Relaxed structures: amorphous In76Sn14Zn10 oxide

A learned potential made each cell by melting and quenching, and DFT then relaxed it at 0 K.

A cell of the glass, with its volume free (In30O61Sn6Zn4), relaxed in r2SCAN+rVV10:
101
Lattice="11.0254 0 0 0 11.0254 0 0 0 11.0254" pbc="T T T"
Zn 8.114 2.083 0.067
O 1.502 6.092 0.084
O 2.124 0.496 0.263
O 7.025 8.354 0.337
O 3.974 3.114 0.512
Sn 3.152 7.125 0.522
O 6.081 5.778 0.576
In 8.88 9.57 0.646
Zn 5.522 9.506 0.77
O 9.264 5.26 0.919
In 0.393 1.593 0.962
In 2.031 4.142 0.996
In 1.612 9.691 1.37
O 7.01 2.768 1.48
In 10.738 6.642 1.537
O 3.842 8.689 1.45
O 10.738 10.626 1.512
In 3.624 1.28 1.672
O 9.502 1.985 1.702
In 5.358 4.199 1.787
Sn 7.159 6.883 1.819
O 3.549 5.624 1.943
O 5.197 10.927 2.166
O 7.999 10.441 2.349
O 1.857 2.256 2.382
In 8.767 3.826 2.366
O 1.117 7.942 2.386
O 8.946 7.543 2.491
O 0.913 5.119 2.586
In 6.603 1.172 2.894
O 2.678 10.639 2.939
O 7.039 5.189 3.008
O 4.876 2.573 3.125
O 6.223 8.102 3.131
In 9.622 0.43 3.263
In 4.403 9.243 3.453
Sn 2.297 6.026 3.722
In 8.104 8.805 3.996
O 3.153 7.751 4.244
Zn 0.549 8.568 4.164
In 1.715 0.773 4.307
O 8.056 1.534 4.28
O 9.341 4.176 4.268
O 9.97 9.659 4.498
O 10.849 1.404 4.605
O 3.607 5.007 4.812
O 0.723 6.758 4.898
In 7.837 5.39 5.035
In 4.518 3.156 5.115
O 7.071 10.124 5.169
O 4.427 9.869 5.434
O 1.423 9.845 5.474
O 2.916 1.615 5.703
O 7.759 7.422 5.67
O 5.608 1.522 5.773
In 10.177 3.029 5.817
Sn 7.472 0.824 6.114
O 6.319 4.489 6.091
O 0.884 4.157 6.287
In 2.937 8.401 6.26
O 9.421 5.373 6.63
In 6.238 8.818 6.59
In 10.732 10.124 6.6
Sn 0.346 6.036 6.729
Sn 4.191 0.379 6.763
In 4.522 5.51 6.841
O 4.759 7.474 6.824
O 8.366 2.48 6.903
O 3.918 3.573 7.119
O 8.898 10.877 7.228
O 2.192 6.691 7.34
O 10.501 8.041 7.319
O 0.167 1.762 7.364
In 1.972 2.817 7.527
O 6.08 10.804 7.534
In 8.642 7.045 7.678
O 3.2 9.878 7.711
In 7.309 3.814 8.13
O 3.449 1.359 8.474
O 7.072 8.14 8.453
In 9.816 1.029 8.737
O 5.555 4.908 8.719
O 0.092 6.006 8.85
O 0.245 10.364 8.799
O 8.162 5.546 9.135
Zn 2.258 5.832 9.128
O 2.436 3.949 9.305
In 0.275 8.257 9.339
O 6.315 2.306 9.373
In 4.383 3.191 9.362
In 6.42 0.228 9.478
In 2.761 10.6 9.541
O 9.043 2.828 9.564
In 6.171 6.678 9.69
O 4.025 6.814 9.842
In 9.988 4.659 10.032
O 8.355 0.181 10.32
O 4.763 10.621 10.429
O 1.996 8.742 10.496
O 0.388 3.369 10.984
O 10.082 8.048 10.976

A cell of the glass, with its volume free (In30O59Sn5Zn4), relaxed in r2SCAN+rVV10:
98
Lattice="10.852 0 0 0 10.852 0 0 0 10.852" pbc="T T T"
O 3.272 3.051 0.305
O 6.026 3.148 0.51
In 3.457 8.201 0.487
O 0.723 1.927 0.782
O 8.516 5.116 0.856
O 3.146 10.307 0.877
In 4.402 4.578 1.148
O 0.247 10.172 1.097
O 10.04 7.766 1.154
O 0.294 4.866 1.399
In 7.369 6.803 1.473
O 7.688 8.888 1.503
O 6.124 0.283 1.559
O 8.837 2.28 1.594
Zn 4.187 0.448 2.006
Zn 6.873 2.047 2.038
O 2.011 7.37 1.951
O 4.96 8.427 2.021
O 5.68 5.666 2.315
In 10.448 1.119 2.363
Sn 0.418 8.704 2.523
In 9.122 4.123 2.6
O 2.903 4.412 2.761
Sn 1.295 5.621 2.977
In 6.634 9.688 3.076
O 4.681 1.59 3.393
O 8.025 5.973 3.418
O 10.07 10.101 3.404
O 7.205 3.347 3.551
In 3.713 7.976 3.619
O 10.738 7.111 3.745
O 1.395 1.592 3.834
O 1.965 9.253 3.843
O 10.792 4.37 3.959
In 3.214 2.806 4.147
Sn 6.256 5.093 4.171
O 9.592 1.798 4.324
O 7.234 0.382 4.402
O 2.385 6.542 4.543
O 5.004 9.47 4.553
O 5.203 6.821 4.917
Zn 8.866 6.8 4.871
O 7.781 8.551 4.911
Sn 0.293 2.748 5.166
O 4.656 4.154 5.183
In 9.08 10.33 5.186
In 5.342 0.663 5.325
In 1.808 10.669 5.348
In 8.014 2.592 5.474
In 0.717 7.469 5.66
O 3.409 1.198 5.829
O 2.01 3.688 5.844
O 7.269 4.668 5.895
Sn 6.055 8.341 5.97
In 3.263 5.493 6.121
O 10.838 9.359 6.148
O 9.739 6.579 6.542
O 0.762 1.239 6.559
O 9.854 3.364 6.616
O 6.361 2.012 6.678
O 8.77 0.652 6.836
O 2.557 9.399 6.934
O 5.708 10.04 7.053
In 5.759 3.997 7.191
O 1.505 6.245 7.155
In 2.463 2.206 7.5
O 6.733 7.322 7.495
In 0.013 4.876 7.77
O 4.14 6.349 7.756
In 7.191 0.578 8.193
In 10.14 1.621 8.178
O 4.05 3.328 8.177
In 0.802 9.157 8.167
In 8.55 7.013 8.316
In 3.978 9.918 8.443
O 0.827 3.011 8.727
O 6.369 4.666 9.026
Zn 2.584 6.56 8.977
O 2.921 0.818 9.056
O 8.346 2.147 9.126
O 9.294 5.177 9.123
O 10.214 7.936 9.191
In 5.584 6.625 9.262
O 0.034 10.761 9.27
O 5.55 0.477 9.474
O 2.295 8.514 9.541
O 8.005 9.985 9.538
O 1.156 5.481 9.718
O 4.964 8.658 9.809
In 4.676 2.273 9.886
In 7.835 3.796 10.226
O 7.373 7.184 10.231
In 1.624 0.357 10.664
O 3.987 6.19 10.687
In 9.582 9.387 10.666
In 1.34 3.661 10.756
In 10.306 6.173 10.758
In 6.401 9.757 10.824

A cell of the glass, with its volume free (In30O61Sn6Zn4), relaxed in r2SCAN+rVV10:
101
Lattice="10.9329 0 0 0 10.9329 0 0 0 10.9329" pbc="T T T"
O 10.712 6.726 0.03
O 4.954 7.154 0.235
O 4.833 9.899 0.203
O 7.793 7.844 0.414
O 2.206 9.221 0.434
In 1.937 2.607 0.789
O 5.653 2.117 0.85
In 6.897 3.836 0.864
In 3.84 5.468 0.931
Zn 1.287 7.618 0.936
In 9.53 1.609 1.18
O 8.243 10.769 1.225
O 8.657 5.031 1.301
In 9.394 6.988 1.609
In 3.357 10.519 1.667
In 6.261 7.333 1.799
O 2.741 4.057 2.054
O 5.659 5.247 2.181
O 10.582 8.724 2.169
O 8.033 2.626 2.441
O 2.419 6.73 2.426
In 6.486 1.206 2.484
O 0.039 3.257 2.493
O 2.11 1.265 2.638
Sn 8.978 9.81 2.845
O 10.329 0.441 2.882
O 7.897 7.966 3.036
In 1.202 5.073 3.091
O 4.829 0.099 3.171
O 5.09 8.23 3.221
O 2.55 9.486 3.283
In 9.087 4.19 3.391
O 10.198 6.016 3.367
Sn 0.446 1.803 3.943
O 5.512 2.588 3.909
O 7.591 10.901 3.865
In 3.641 1.706 4.021
Sn 3.297 7.744 4.02
In 0.66 9.464 4.092
In 5.627 4.605 4.288
O 7.568 5.355 4.458
In 5.859 9.682 4.573
O 9.568 9.013 4.709
O 9.714 2.635 4.831
O 1.984 2.753 4.922
Sn 8.413 7.263 4.898
O 4.203 6.072 4.959
O 1.327 5.299 5.126
O 1.699 8.04 5.235
O 0.597 0.27 5.402
In 8.235 1.306 5.491
O 4.236 8.769 5.741
O 6.867 8.171 5.824
O 3.521 0.879 6.013
O 6.403 0.15 6.096
In 2.858 4.5 6.149
O 9.42 6.159 6.176
O 4.738 3.69 6.275
In 0.492 6.758 6.307
Zn 1.859 1.763 6.681
O 7.418 2.836 6.709
In 5.122 7.052 6.732
In 5.328 1.781 6.875
In 3.345 10.034 7.111
In 8.385 4.719 7.238
O 10.666 8.454 7.206
O 8.773 0.429 7.308
In 10.56 10.422 7.362
O 6.485 5.698 7.568
O 1.943 3.484 7.815
O 3.581 5.771 7.795
In 6.782 9.898 7.865
O 4.843 0.021 8.22
O 1.044 0.813 8.179
O 0.612 6.11 8.265
O 9.634 3.356 8.358
O 5.266 8.163 8.585
In 5.106 4.405 8.662
In 8.038 1.966 8.752
O 5.816 2.466 8.833
O 8.067 8.555 8.754
O 2.461 9.253 8.752
Zn 0.411 2.576 8.912
O 8.816 5.931 9.042
In 10.15 7.651 9.064
Sn 2.077 5.167 9.179
In 6.944 6.923 9.538
O 7.209 0.213 9.579
O 10.344 9.741 9.679
Sn 3.795 8.437 10.1
In 1.284 10.656 10.087
In 5.133 0.864 10.169
O 3.557 4.153 10.182
O 6.328 5.037 10.232
O 0.815 4.019 10.374
In 9.725 4.623 10.36
O 2.557 6.72 10.437
Zn 8.39 9.754 10.429
O 8.517 2.798 10.677
O 3 0.987 10.864
O 0.278 1.455 10.886

A cell of the glass, with its volume free (In30O59Sn5Zn4), relaxed in r2SCAN+rVV10:
98
Lattice="11.0111 0 0 0 11.0111 0 0 0 11.0111" pbc="T T T"
In 1.984 9.803 0.217
O 6.91 1.793 0.281
In 2.506 3.828 0.321
In 5.835 8.412 0.415
O 6.773 4.621 0.512
In 10.984 6.412 0.514
O 9.523 2.426 0.595
In 3.147 6.981 0.947
O 4.014 2.438 1.144
O 0.896 0.381 1.242
In 8.966 9.236 1.273
O 3.592 10.789 1.289
O 1.52 8.185 1.489
In 7.75 6.044 1.723
O 9.542 7.152 1.685
Sn 8.101 1.878 1.914
O 3.461 5.108 1.881
Sn 2.413 1.376 2.011
O 1.545 3.164 2.125
O 7.148 8.194 2.061
In 5.341 4.041 2.221
O 4.428 8.197 2.268
O 8.114 10.943 2.309
O 0.797 5.869 2.782
O 8.687 4.74 2.992
O 6.067 5.864 3.016
O 10.332 9.478 2.98
O 6.688 2.72 3.083
In 3.783 9.875 3.339
In 0.722 8.036 3.399
O 9.371 2.14 3.535
Sn 2.243 4.619 3.495
Sn 6.071 7.749 3.728
O 2.893 0.714 3.831
Zn 10.061 5.706 3.797
In 9.529 0.093 3.89
O 4.179 3.796 4.121
O 5.573 9.648 4.355
In 7.892 3.731 4.644
O 2.182 9.085 4.586
Zn 10.871 2.769 4.673
O 1.675 3.256 4.841
O 7.716 7.554 4.913
O 2.676 5.902 5.04
O 10.678 7.205 4.981
In 3.453 2.094 5.321
O 10.004 4.381 5.394
O 5.017 7.176 5.385
O 10.784 0.952 5.499
O 8.512 10.455 5.563
Sn 4.48 5.119 5.777
O 6.47 4.832 5.888
In 9.283 8.497 6.043
O 7.748 2.292 6.103
In 6.519 10.331 6.128
In 1.298 10.631 6.065
In 3.076 7.762 6.171
O 4.99 0.744 6.302
In 0.059 5.722 6.591
In 6.948 6.738 6.734
O 2.295 1.277 6.929
O 4.194 3.389 6.861
In 9.204 1.088 7.019
O 10.701 9.696 7.102
O 2.763 9.548 7.238
O 9.28 6.719 7.264
In 6.072 2.251 7.415
O 1.386 7.171 7.399
O 7.289 8.818 7.426
O 4.083 6.233 7.498
Zn 3.714 0.047 7.848
O 7.348 0.489 7.967
O 1.202 4.5 7.967
In 2.667 2.823 8.359
In 0.853 8.824 8.648
O 6.929 6.252 8.709
O 9.755 2.167 8.794
O 6.603 3.454 8.936
In 2.527 6.125 8.894
O 4.25 1.422 9.045
Zn 10.898 3.794 9.217
In 8.822 6.787 9.311
In 7.639 9.968 9.328
O 3.647 4.33 9.617
O 1.154 10.694 9.558
In 5.601 5.111 9.729
O 10.608 7.703 9.903
O 2.558 8.145 9.966
O 1.313 2.614 10.061
In 8.183 3.219 10.191
O 9.627 4.976 10.181
O 5.749 10.132 10.333
In 10.747 1.022 10.475
O 7.808 8.211 10.556
O 9.281 10.494 10.573
O 1.699 5.674 10.827
O 4.842 6.735 10.82
In 5.066 0.994 10.916

A cell of the glass, with its volume free (In30O61Sn6Zn4), relaxed in r2SCAN+rVV10:
101
Lattice="10.9348 0 0 0 10.9348 0 0 0 10.9348" pbc="T T T"
O 4.115 1.895 0.042
O 5.45 4.539 0.23
O 5.032 9.999 0.339
O 9.195 2.809 0.381
O 0.466 8.387 0.482
Zn 7.112 5.624 0.648
In 1.462 6.467 0.792
Sn 9.603 9.26 0.81
O 6.19 7.422 0.883
O 7.619 9.946 0.887
O 6.69 1.905 0.963
Sn 0.122 3.12 1.244
In 3.614 3.671 1.175
O 0.087 5.108 1.514
In 5.049 0.695 1.639
O 3.264 5.764 1.743
In 1.793 9.634 1.695
O 8.934 7.876 2.087
O 1.91 2.897 2.196
O 8.086 4.979 2.18
In 8.04 2.845 2.339
In 6.874 8.693 2.466
O 10.723 10.155 2.495
O 2.897 0.16 2.812
O 4.44 2.326 2.879
O 3.131 8.428 2.857
O 10.095 3.029 3.01
O 8.355 0.932 3.234
O 5.656 10.438 3.311
In 10.184 5.331 3.478
In 3.919 6.57 3.517
O 5.179 4.885 3.688
Sn 2.629 1.881 3.827
O 0.437 7.095 3.77
In 7.071 5.58 3.921
O 5.881 7.457 3.89
In 9.963 8.585 3.881
In 10.213 0.966 4.135
O 7.981 9.158 4.236
In 3.798 9.759 4.329
O 7.461 3.452 4.437
In 5.457 3.035 4.546
In 7.198 0.104 4.689
O 8.727 6.522 4.684
O 0.944 2.007 4.804
O 2.835 5.822 5.078
O 10.709 10.128 5.298
O 3.594 3.007 5.385
O 10.835 4.958 5.529
O 2.898 0.384 5.568
In 6.818 8.131 5.724
O 2.329 8.702 5.737
In 1.18 6.838 5.771
O 6.235 1.508 5.997
O 5.157 9.486 5.978
O 9.5 1.825 6.054
In 0.204 3.097 6.467
Zn 9.373 6.005 6.545
O 5.313 6.626 6.635
O 7.757 10.101 6.588
Sn 1.293 10.27 6.606
In 7.837 2.781 6.669
In 3.677 5.094 6.797
O 7.827 4.8 6.91
In 3.159 1.877 7.086
O 10.617 7.446 7.203
In 3.964 8.257 7.325
O 7.832 7.415 7.426
O 2.153 3.732 7.454
O 1.201 1.181 7.619
In 6.091 10.895 7.582
O 2.537 6.715 7.745
In 9.036 9.118 7.966
O 5.204 4.292 8.098
Sn 6.609 5.846 8.101
O 2.541 9.668 8.206
O 10.293 3.86 8.264
O 0.017 9.819 8.349
O 4.577 1.235 8.424
O 5.118 9.398 8.722
O 7.427 2.349 8.909
In 1.27 8.017 9.038
In 1.192 4.348 9.201
O 7.439 10.415 9.202
O 5.696 7.065 9.374
Zn 8.889 3.609 9.534
In 0.572 0.641 9.604
In 5.5 2.91 9.738
O 7.914 5.337 9.753
O 0.349 6.215 9.806
Zn 9.441 6.494 9.804
In 3.717 10.667 9.803
O 8.723 8.258 10.014
Sn 6.492 8.862 10.278
O 0.874 2.594 10.406
O 2.757 4.794 10.438
In 8.022 0.931 10.64
O 2.791 7.753 10.574
O 9.903 0.083 10.762
In 4.313 6.36 10.79
O 1.979 10.752 10.863

A cell of the glass, with its volume free (In30O59Sn5Zn4), relaxed in r2SCAN+rVV10:
98
Lattice="10.9224 0 0 0 10.9224 0 0 0 10.9224" pbc="T T T"
In 6.767 2.398 0.129
O 2.44 2.562 0.221
In 9.23 4.945 0.518
O 3.285 5.607 0.471
O 6.475 9.366 0.63
Zn 0.607 3.125 0.792
O 3.948 9.043 0.859
O 1.213 7.427 1.182
O 4.897 3.445 1.277
In 2.046 9.498 1.417
In 5.295 5.511 1.529
O 6.22 1.209 1.71
O 9.679 9.648 1.754
In 7.751 10.759 1.825
O 7.824 3.663 1.866
O 1.718 0.603 2.026
O 6.716 7.045 2.03
In 3.169 2.139 2.119
O 9.261 6.153 2.175
In 2.364 6.014 2.311
O 9.343 1.244 2.436
O 10.797 3.672 2.527
In 5.331 8.665 2.463
In 10.481 7.782 2.583
O 2.482 3.969 3.001
O 4.166 6.771 2.984
In 6.015 2.815 3.099
In 0.007 0.174 3.271
O 1.081 9.166 3.338
Sn 9.061 3.002 3.362
O 6.849 9.833 3.516
Sn 7.829 6.307 3.632
O 5.976 4.859 3.658
O 4.37 1.684 3.753
O 4.052 9.561 3.832
O 0.962 6.151 3.888
O 9.191 7.74 4.249
Sn 0.914 4.112 4.301
O 7.51 2.146 4.439
O 8.704 4.736 4.523
O 1.443 0.89 4.923
Zn 5.311 10.555 4.865
O 10.37 2.829 5.019
In 4.841 6.055 4.982
O 6.592 7.24 5.003
In 2.401 9.903 4.974
O 9.762 10.777 4.991
In 8.229 9.387 5.089
In 3.338 1.921 5.522
O 2.326 3.671 5.713
In 1.232 6.998 5.842
O 3.261 6.712 6.079
O 6.732 10.679 6.175
O 3.78 0.031 6.318
Sn 7.177 1.722 6.341
O 0.327 5.238 6.319
In 10.738 1.015 6.419
O 1.284 8.926 6.38
O 5.266 2.315 6.526
In 9.333 4.411 6.509
Zn 6.961 7.165 6.994
O 8.349 8.569 7.038
O 5.562 5.804 7.284
O 7.761 3.325 7.356
O 8.705 0.876 7.524
In 1.543 3.979 7.641
O 10.636 2.953 7.696
O 8.417 5.894 7.705
Zn 3.95 6.641 7.957
O 0.702 0.178 8.09
In 4.524 1.227 8.177
O 2.791 2.457 8.429
In 7.585 10.082 8.36
In 9.555 7.494 8.531
In 1.74 9.287 8.454
O 0.686 7.383 8.574
In 6.752 4.709 8.701
O 2.72 5.228 8.794
O 6.276 8.315 8.981
In 9.277 2.197 9.125
O 3.387 8.075 9.117
O 5.918 0.083 9.174
O 3.36 10.747 9.334
O 5.479 3 9.421
O 9.057 9.26 9.567
In 1.714 1.101 9.726
Sn 4.818 9.404 9.973
O 8.189 3.713 10.051
In 3.739 3.899 10.173
In 1.576 6.402 10.22
O 9.025 6.703 10.384
O 8.228 0.845 10.535
O 10.793 1.699 10.536
O 6.139 5.744 10.503
O 1.096 9.955 10.516
O 0.287 4.76 10.689
In 7.265 7.583 10.811
In 10.038 10.571 10.798
